Relaxed structures: I4/mcm W5Si3(110) on Fm-3m Cu(111)

2 cells of W5Si3(110) on 12 of Cu(111), with [001] along [10-1]; the film is strained by +2.5% and −3.4% in the plane and +0.7% along its normal. The learned potential PET-MAD placed the film on the substrate, for up to three pairs of terminations. DFT then relaxed up to 6 Å on each side of the interface, with the rest of the substrate held and the rest of the film rigid, and the same atoms of each slab alone.

The interface (72 Cu, 24 Si and 40 W atoms), relaxed in r2SCAN+rVV10:
136
Lattice="-5.0479 0 0 0 -13.1148 0 0 0 38.4" pbc="T T F"
Cu -3.785 -12.391 6.804
Cu -1.261 -12.391 6.804
Cu -5.047 -10.205 6.804
Cu -2.523 -10.205 6.804
Cu -3.785 -8.019 6.804
Cu -1.261 -8.019 6.804
Cu -5.047 -5.834 6.804
Cu -2.523 -5.834 6.804
Cu -3.785 -3.648 6.804
Cu -1.261 -3.648 6.804
Cu -5.047 -1.462 6.804
Cu -2.523 -1.462 6.804
Cu -2.524 -11.663 8.831
Cu 0 -11.663 8.831
Cu -3.786 -9.477 8.831
Cu -1.262 -9.477 8.831
Cu -2.524 -7.291 8.831
Cu 0 -7.291 8.831
Cu -3.786 -5.106 8.831
Cu -1.262 -5.106 8.831
Cu -2.524 -2.92 8.831
Cu 0 -2.92 8.831
Cu -3.786 -0.734 8.831
Cu -1.262 -0.734 8.831
Cu -5.043 -13.113 10.864
Cu -2.519 -13.113 10.864
Cu -3.781 -10.927 10.864
Cu -1.257 -10.927 10.864
Cu -5.043 -8.741 10.864
Cu -2.519 -8.741 10.864
Cu -3.781 -6.555 10.864
Cu -1.257 -6.555 10.864
Cu -5.043 -4.369 10.864
Cu -2.519 -4.369 10.864
Cu -3.781 -2.184 10.864
Cu -1.257 -2.184 10.864
Cu -3.813 -12.344 12.931
Cu -2.547 -10.207 12.906
Cu -0.03 -10.201 12.931
Cu -3.796 -8.015 12.871
Cu -1.27 -8.006 12.902
Cu -5.011 -5.787 12.931
Cu -3.746 -3.643 12.932
Cu -1.229 -3.65 12.907
Cu -5.028 -1.458 12.871
Cu -2.506 -1.449 12.902
Cu -1.283 -12.363 12.966
Cu -2.494 -5.805 12.966
Cu -3.819 -9.503 14.925
Cu -1.36 -9.494 14.942
Cu -2.601 -7.318 14.925
Cu -0.009 -7.236 14.869
Cu -5.004 -2.946 14.927
Cu -2.416 -2.937 14.944
Cu -1.174 -0.761 14.924
Cu -3.767 -0.679 14.87
Cu -2.592 -11.624 15.092
Cu -0.08 -11.61 15.136
Cu -3.696 -5.053 15.136
Cu -1.183 -5.068 15.092
Cu -0.07 -8.721 16.734
Cu -3.704 -2.161 16.737
Cu -1.407 -6.685 16.87
Cu -2.367 -0.126 16.868
Cu -4.91 -13.089 17.087
Cu -2.656 -8.815 17.101
Cu -3.911 -6.534 17.087
Cu -1.118 -2.256 17.102
Cu -1.601 -10.965 17.478
Cu -4.144 -10.815 17.514
Cu -2.167 -4.408 17.477
Cu -4.672 -4.256 17.514
Si -3.061 -7.514 19.046
Si -0.697 -0.958 19.047
W -3.147 -12.704 19.146
W -0.59 -8.885 19.102
W -0.615 -6.148 19.147
W -3.172 -2.326 19.103
W -0.54 -11.681 19.857
W -3.063 -9.91 19.853
W -3.227 -5.123 19.856
W -0.707 -3.354 19.852
Si -3.154 -11.839 21.413
Si -0.62 -9.734 21.386
W -4.386 -7.518 21.369
W -1.892 -7.502 21.39
Si -0.621 -5.282 21.413
Si -3.159 -3.177 21.387
W -4.435 -0.96 21.374
W -1.881 -0.946 21.386
W -0.606 -11.765 22.728
W -3.124 -9.807 22.727
W -3.164 -5.208 22.728
W -0.644 -3.249 22.728
W -0.611 -8.836 23.75
Si -3.153 -7.508 23.662
Si -0.622 -0.951 23.662
W -3.143 -12.745 23.76
W -0.624 -6.188 23.76
W -3.157 -2.278 23.75
Si -4.408 -10.787 24.773
Si -1.884 -10.788 24.775
Si -4.408 -4.231 24.775
Si -1.884 -4.23 24.773
W -0.621 -12.748 25.795
W -3.147 -8.828 25.796
W -3.145 -6.191 25.795
W -0.623 -2.27 25.796
Si -0.622 -7.508 25.905
Si -3.146 -0.951 25.905
W -3.144 -11.746 26.803
W -0.622 -9.828 26.803
W -0.62 -5.188 26.803
W -3.146 -3.271 26.803
Si -0.622 -11.851 28.191
Si -3.146 -9.723 28.191
W -4.412 -7.508 28.155
W -1.879 -7.508 28.154
Si -3.146 -5.294 28.191
Si -0.622 -3.165 28.191
W -4.403 -0.951 28.154
W -1.888 -0.951 28.155
W -3.149 -11.786 29.581
W -0.624 -9.788 29.582
W -0.625 -5.229 29.581
W -3.148 -3.231 29.582
W -0.629 -12.727 30.526
W -3.147 -8.843 30.527
W -3.153 -6.17 30.526
W -0.623 -2.286 30.527
Si -0.626 -7.509 30.591
Si -3.15 -0.952 30.591
Si -4.416 -10.787 31.646
Si -1.892 -4.229 31.646
Si -1.891 -10.784 31.651
Si -4.415 -4.226 31.651

The strained slab of I4/mcm W5Si3(110) alone (24 Si and 40 W atoms), relaxed in r2SCAN+rVV10:
64
Lattice="-5.0479 0 0 0 -13.1148 0 0 0 25.92" pbc="T T F"
Si -3.149 -7.46 6.562
Si -0.623 -0.902 6.562
W -3.145 -12.722 6.845
W -0.621 -8.755 6.846
W -0.627 -6.164 6.845
W -3.15 -2.197 6.846
W -0.622 -11.66 7.59
W -3.146 -9.817 7.591
W -3.149 -5.103 7.59
W -0.627 -3.26 7.591
W -4.391 -7.464 9.027
W -1.903 -7.456 9.027
W -4.427 -0.906 9.027
W -1.867 -0.9 9.028
Si -3.156 -11.794 9.067
Si -0.633 -9.683 9.068
Si -0.613 -5.237 9.067
Si -3.139 -3.126 9.067
W -0.623 -11.709 10.401
W -3.146 -9.769 10.401
W -3.148 -5.151 10.402
W -0.624 -3.211 10.401
Si -3.147 -7.46 11.323
Si -0.624 -0.903 11.323
W -3.147 -12.692 11.417
W -0.623 -8.785 11.417
W -0.624 -6.135 11.417
W -3.149 -2.227 11.417
Si -4.41 -10.738 12.447
Si -1.886 -10.739 12.45
Si -4.41 -4.182 12.45
Si -1.885 -4.181 12.447
W -0.622 -12.699 13.47
W -3.148 -8.779 13.47
W -3.146 -6.142 13.47
W -0.624 -2.221 13.47
Si -0.624 -7.459 13.58
Si -3.148 -0.902 13.58
W -3.146 -11.697 14.478
W -0.624 -9.78 14.478
W -0.622 -5.139 14.478
W -3.147 -3.222 14.478
W -4.413 -7.459 15.829
W -1.881 -7.459 15.828
W -4.405 -0.902 15.828
W -1.889 -0.902 15.829
Si -0.624 -11.802 15.865
Si -3.147 -9.674 15.866
Si -3.147 -5.245 15.865
Si -0.623 -3.116 15.866
W -3.15 -11.737 17.255
W -0.625 -9.74 17.256
W -0.626 -5.18 17.255
W -3.149 -3.182 17.256
W -0.631 -12.678 18.2
W -3.148 -8.794 18.202
W -3.155 -6.121 18.2
W -0.624 -2.237 18.202
Si -0.627 -7.46 18.266
Si -3.151 -0.903 18.266
Si -4.417 -10.738 19.321
Si -1.892 -10.735 19.325
Si -4.416 -4.177 19.325
Si -1.893 -4.181 19.321

The interface (72 Cu, 24 Si and 40 W atoms), relaxed in r2SCAN+rVV10:
136
Lattice="-5.0479 0 0 0 -13.1148 0 0 0 38.4" pbc="T T F"
Cu -3.785 -12.391 6.69
Cu -1.261 -12.391 6.69
Cu -5.047 -10.205 6.69
Cu -2.523 -10.205 6.69
Cu -3.785 -8.019 6.69
Cu -1.261 -8.019 6.69
Cu -5.047 -5.834 6.69
Cu -2.523 -5.834 6.69
Cu -3.785 -3.648 6.69
Cu -1.261 -3.648 6.69
Cu -5.047 -1.462 6.69
Cu -2.523 -1.462 6.69
Cu -2.524 -11.663 8.718
Cu 0 -11.663 8.718
Cu -3.786 -9.477 8.718
Cu -1.262 -9.477 8.718
Cu -2.524 -7.291 8.718
Cu 0 -7.291 8.718
Cu -3.786 -5.106 8.718
Cu -1.262 -5.106 8.718
Cu -2.524 -2.92 8.718
Cu 0 -2.92 8.718
Cu -3.786 -0.734 8.718
Cu -1.262 -0.734 8.718
Cu -5.043 -13.113 10.75
Cu -2.519 -13.113 10.75
Cu -3.781 -10.927 10.75
Cu -1.257 -10.927 10.75
Cu -5.043 -8.741 10.75
Cu -2.519 -8.741 10.75
Cu -3.781 -6.555 10.75
Cu -1.257 -6.555 10.75
Cu -5.043 -4.369 10.75
Cu -2.519 -4.369 10.75
Cu -3.781 -2.184 10.75
Cu -1.257 -2.184 10.75
Cu -3.761 -12.367 12.802
Cu -1.217 -12.401 12.845
Cu -5.027 -10.225 12.836
Cu -2.499 -10.178 12.783
Cu -3.782 -8.03 12.766
Cu -1.259 -8.021 12.769
Cu -2.541 -5.813 12.77
Cu -0.01 -5.812 12.809
Cu -3.774 -3.63 12.824
Cu -1.296 -3.646 12.794
Cu -2.491 -1.467 12.833
Cu -0.003 -1.465 12.799
Cu -3.791 -0.723 14.749
Cu -2.449 -11.561 14.78
Cu -5.036 -7.333 14.768
Cu -2.532 -7.246 14.759
Cu -0.08 -3.008 14.779
Cu -3.751 -9.463 14.888
Cu -1.191 -9.456 14.863
Cu -3.81 -5.109 14.894
Cu -1.33 -5.12 14.864
Cu -1.256 -0.736 15.016
Cu -4.987 -11.671 15.078
Cu -2.581 -2.903 15.081
Cu -2.86 -12.782 16.692
Cu -4.669 -1.812 16.695
Cu -2.449 -8.485 16.754
Cu -0.046 -6.099 16.759
Cu -4.885 -8.559 17.025
Cu -2.655 -6.03 17.022
Cu -3.797 -10.646 17.116
Cu -1.369 -10.635 17.056
Cu -1.122 -3.95 17.058
Cu -3.74 -3.946 17.127
Cu -0.474 -12.77 17.4
Cu -2.004 -1.814 17.41
Si -1.246 -7.294 18.328
Si -3.767 -0.737 18.443
Si -0.018 -10.575 19.142
Si -2.467 -4.014 19.145
W -2.45 -11.902 19.285
W -2.583 -9.25 19.274
W -4.954 -5.338 19.275
W -0.034 -2.688 19.288
W -4.967 -8.278 20.202
W -2.57 -6.312 20.205
W -0.057 -12.857 20.268
W -2.43 -1.732 20.271
Si -2.543 -12.777 21.62
W -3.788 -10.562 21.595
W -1.233 -10.568 21.598
Si -2.475 -8.356 21.605
Si -0.012 -6.233 21.604
W -3.748 -4.026 21.596
W -1.255 -4.02 21.6
Si -4.994 -1.811 21.621
W -5.027 -12.884 23.003
W -5.033 -8.258 22.988
W -2.503 -6.331 22.989
W -2.509 -1.704 23.003
Si -5.032 -10.569 23.886
Si -2.504 -4.02 23.886
W -2.506 -11.892 23.994
W -2.505 -9.255 23.994
W -5.03 -5.334 23.994
W -5.029 -2.698 23.994
Si -3.768 -7.294 25.014
Si -1.244 -7.295 25.017
Si -3.768 -0.738 25.017
Si -1.244 -0.737 25.014
W -5.03 -11.892 26.037
W -5.029 -9.255 26.036
W -2.506 -5.334 26.037
W -2.505 -2.698 26.036
Si -2.506 -10.573 26.147
Si -5.03 -4.015 26.147
W -2.502 -12.887 27.049
W -2.507 -8.258 27.047
W -5.026 -6.33 27.049
W -5.031 -1.701 27.047
Si -0.003 -12.79 28.407
W -3.756 -10.562 28.407
W -1.255 -10.582 28.409
Si -5.006 -8.356 28.406
Si -2.527 -6.232 28.407
W -3.779 -4.025 28.409
W -1.232 -4.005 28.407
Si -2.482 -1.799 28.406
W -2.61 -12.884 29.839
W -2.396 -8.26 29.843
W -0.086 -6.327 29.839
W -4.92 -1.703 29.843
W -5.04 -11.912 30.703
W -5.01 -9.229 30.703
W -2.516 -5.355 30.703
W -2.486 -2.671 30.703
Si -2.502 -10.573 30.837
Si -5.026 -4.015 30.837
Si -3.765 -7.292 31.777
Si -1.241 -0.735 31.777

The strained slab of I4/mcm W5Si3(110) alone (24 Si and 40 W atoms), relaxed in r2SCAN+rVV10:
64
Lattice="-5.0479 0 0 0 -13.1148 0 0 0 26.88" pbc="T T F"
Si -1.244 -7.298 6.691
Si -3.768 -0.741 6.691
Si -5.028 -10.577 7.594
Si -2.504 -4.019 7.594
W -2.51 -11.937 7.78
W -2.501 -9.217 7.78
W -5.034 -5.379 7.78
W -5.025 -2.66 7.78
W -0.104 -12.919 8.603
W -4.908 -8.235 8.602
W -2.628 -6.361 8.603
W -2.384 -1.678 8.602
W -3.785 -10.579 10.021
W -1.226 -10.574 10.021
W -3.75 -4.017 10.021
W -1.261 -4.022 10.021
Si -2.541 -12.787 10.059
Si -2.47 -8.367 10.059
Si -0.017 -6.229 10.059
Si -4.995 -1.81 10.059
W -5.029 -12.883 11.399
W -5.03 -8.271 11.399
W -2.505 -6.326 11.399
W -2.506 -1.713 11.399
Si -5.03 -10.577 12.312
Si -2.506 -4.02 12.312
W -2.506 -11.895 12.416
W -2.505 -9.259 12.417
W -5.03 -5.338 12.416
W -5.029 -2.701 12.417
Si -3.768 -7.298 13.437
Si -1.244 -7.298 13.44
Si -3.768 -0.741 13.44
Si -1.244 -0.74 13.437
W -5.03 -11.895 14.46
W -5.028 -9.259 14.459
W -2.506 -5.338 14.46
W -2.505 -2.701 14.459
Si -2.506 -10.576 14.57
Si -5.03 -4.019 14.57
W -2.501 -12.891 15.472
W -2.507 -8.262 15.47
W -5.025 -6.333 15.472
W -5.031 -1.704 15.47
Si -0.003 -12.793 16.829
W -3.756 -10.566 16.831
W -1.254 -10.586 16.832
Si -5.006 -8.359 16.829
Si -2.526 -6.236 16.829
W -3.778 -4.029 16.832
W -1.232 -4.008 16.831
Si -2.482 -1.802 16.829
W -2.61 -12.888 18.262
W -2.396 -8.264 18.266
W -0.086 -6.33 18.262
W -4.919 -1.706 18.266
W -5.039 -11.916 19.126
W -5.01 -9.232 19.126
W -2.515 -5.358 19.126
W -2.486 -2.675 19.126
Si -2.502 -10.576 19.26
Si -5.026 -4.019 19.26
Si -3.765 -7.296 20.2
Si -1.241 -0.739 20.2

The interface (72 Cu, 24 Si and 40 W atoms), relaxed in r2SCAN+rVV10:
136
Lattice="-5.0479 0 0 0 -13.1148 0 0 0 38.4" pbc="T T F"
Cu -3.785 -12.391 6.986
Cu -1.261 -12.391 6.986
Cu -5.047 -10.205 6.986
Cu -2.523 -10.205 6.986
Cu -3.785 -8.019 6.986
Cu -1.261 -8.019 6.986
Cu -5.047 -5.834 6.986
Cu -2.523 -5.834 6.986
Cu -3.785 -3.648 6.986
Cu -1.261 -3.648 6.986
Cu -5.047 -1.462 6.986
Cu -2.523 -1.462 6.986
Cu -2.524 -11.663 9.013
Cu 0 -11.663 9.013
Cu -3.786 -9.477 9.013
Cu -1.262 -9.477 9.013
Cu -2.524 -7.291 9.013
Cu 0 -7.291 9.013
Cu -3.786 -5.106 9.013
Cu -1.262 -5.106 9.013
Cu -2.524 -2.92 9.013
Cu 0 -2.92 9.013
Cu -3.786 -0.734 9.013
Cu -1.262 -0.734 9.013
Cu -5.043 -13.113 11.046
Cu -2.519 -13.113 11.046
Cu -3.781 -10.927 11.046
Cu -1.257 -10.927 11.046
Cu -5.043 -8.741 11.046
Cu -2.519 -8.741 11.046
Cu -3.781 -6.555 11.046
Cu -1.257 -6.555 11.046
Cu -5.043 -4.369 11.046
Cu -2.519 -4.369 11.046
Cu -3.781 -2.184 11.046
Cu -1.257 -2.184 11.046
Cu -3.736 -12.373 13.133
Cu -1.219 -12.375 13.142
Cu -5.009 -10.222 13.071
Cu -2.482 -10.215 13.083
Cu -3.835 -8.011 13.09
Cu -1.306 -8.008 13.09
Cu -2.564 -5.815 13.133
Cu -0.034 -5.817 13.142
Cu -3.818 -3.658 13.083
Cu -1.291 -3.664 13.071
Cu -4.994 -1.451 13.09
Cu -2.465 -1.453 13.09
Cu -3.674 -9.508 15.083
Cu -1.119 -9.513 15.08
Cu -2.673 -7.273 15.13
Cu -2.626 -2.95 15.083
Cu -0.133 -2.955 15.08
Cu -3.627 -0.716 15.13
Cu -0.143 -7.274 15.163
Cu -1.109 -0.716 15.163
Cu -4.928 -11.627 15.256
Cu -2.409 -11.598 15.272
Cu -1.373 -5.069 15.256
Cu -3.891 -5.041 15.272
Cu -2.187 -8.909 17.055
Cu -4.685 -8.825 17.125
Cu -4.113 -2.352 17.055
Cu -1.615 -2.268 17.125
Cu -4.627 -13.07 17.193
Cu -2.109 -12.968 17.216
Cu -1.672 -6.513 17.193
Cu -4.19 -6.411 17.215
Cu -3.388 -10.938 17.623
Cu -0.789 -10.93 17.606
Cu -2.911 -4.38 17.623
Cu -0.462 -4.373 17.605
Si -3.148 -7.734 18.833
Si -3.151 -1.177 18.832
Si -0.64 -7.717 18.857
Si -0.612 -1.159 18.858
Si -1.942 -10.981 19.713
Si -4.357 -4.424 19.713
W -4.432 -12.293 19.854
W -4.45 -9.673 19.866
W -1.866 -5.736 19.854
W -1.85 -3.115 19.866
W -1.902 -8.708 20.88
W -4.398 -6.7 20.863
W -4.396 -2.151 20.88
W -1.902 -0.143 20.863
W -3.139 -10.982 22.186
W -0.646 -10.98 22.194
Si -4.415 -8.774 22.219
Si -1.873 -6.626 22.216
W -3.16 -4.424 22.186
W -0.604 -4.423 22.194
Si -1.883 -2.216 22.219
Si -4.426 -0.069 22.216
W -1.889 -8.661 23.613
W -4.41 -6.74 23.61
W -4.41 -2.104 23.613
W -1.888 -0.183 23.61
Si -1.888 -10.98 24.49
Si -4.412 -4.423 24.49
W -4.411 -12.299 24.599
W -4.41 -9.662 24.599
W -1.887 -5.741 24.599
W -1.886 -3.105 24.599
Si -3.149 -7.702 25.622
Si -0.625 -7.701 25.62
Si -3.149 -1.144 25.62
Si -0.625 -1.145 25.622
W -1.887 -12.295 26.637
W -1.885 -9.664 26.639
W -4.411 -5.738 26.637
W -4.409 -3.107 26.639
Si -4.411 -10.981 26.738
Si -1.887 -4.423 26.738
W -4.409 -8.669 27.657
W -1.885 -6.733 27.658
W -1.885 -2.112 27.657
W -4.409 -0.176 27.658
W -3.164 -10.978 29.038
W -0.602 -10.981 29.036
Si -1.88 -8.755 28.98
Si -4.407 -6.647 28.978
W -3.126 -4.423 29.036
W -0.64 -4.421 29.038
Si -4.404 -2.197 28.98
Si -1.883 -0.089 28.978
W -4.41 -8.685 30.405
W -1.885 -6.713 30.401
W -1.887 -2.127 30.405
W -4.409 -0.155 30.401
W -1.887 -12.255 31.221
W -1.887 -9.71 31.218
W -4.41 -5.697 31.221
W -4.41 -3.152 31.218
Si -4.413 -10.979 31.475
Si -1.89 -4.421 31.475

The strained slab of I4/mcm W5Si3(110) alone (24 Si and 40 W atoms), relaxed in r2SCAN+rVV10:
64
Lattice="-5.0479 0 0 0 -13.1148 0 0 0 25.92" pbc="T T F"
Si -3.148 -7.718 6.664
Si -0.624 -7.719 6.664
Si -3.148 -1.161 6.664
Si -0.625 -1.161 6.664
Si -1.886 -10.997 7.616
Si -4.41 -4.44 7.616
W -4.41 -12.326 7.734
W -4.41 -9.669 7.734
W -1.886 -5.768 7.734
W -1.886 -3.112 7.734
W -1.886 -8.714 8.71
W -4.41 -6.723 8.71
W -4.41 -2.157 8.71
W -1.886 -0.166 8.71
W -3.131 -10.997 10.051
W -0.641 -10.997 10.051
Si -4.41 -8.793 10.069
Si -1.887 -6.645 10.069
W -3.165 -4.44 10.051
W -0.608 -4.44 10.051
Si -1.885 -2.235 10.069
Si -4.41 -0.087 10.069
W -1.886 -8.679 11.45
W -4.409 -6.759 11.45
W -4.41 -2.121 11.45
W -1.886 -0.201 11.45
Si -1.887 -10.997 12.341
Si -4.411 -4.44 12.341
W -4.41 -12.316 12.451
W -4.409 -9.68 12.451
W -1.886 -5.758 12.451
W -1.885 -3.122 12.451
Si -3.148 -7.719 13.474
Si -0.624 -7.718 13.472
Si -3.148 -1.161 13.472
Si -0.624 -1.162 13.474
W -1.886 -12.312 14.489
W -1.884 -9.681 14.49
W -4.41 -5.755 14.489
W -4.408 -3.124 14.49
Si -4.41 -10.998 14.59
Si -1.886 -4.441 14.59
W -4.408 -8.687 15.509
W -1.884 -6.75 15.51
W -1.884 -2.129 15.509
W -4.408 -0.193 15.51
Si -1.879 -8.772 16.832
Si -4.406 -6.664 16.83
Si -4.403 -2.215 16.832
Si -1.882 -0.107 16.83
W -3.163 -10.995 16.89
W -0.601 -10.998 16.888
W -3.124 -4.44 16.888
W -0.639 -4.438 16.89
W -4.41 -8.702 18.257
W -1.884 -6.73 18.253
W -1.886 -2.145 18.257
W -4.408 -0.172 18.253
W -1.886 -12.272 19.073
W -1.885 -9.727 19.07
W -4.41 -5.715 19.073
W -4.41 -3.169 19.07
Si -4.412 -10.996 19.327
Si -1.889 -4.438 19.327
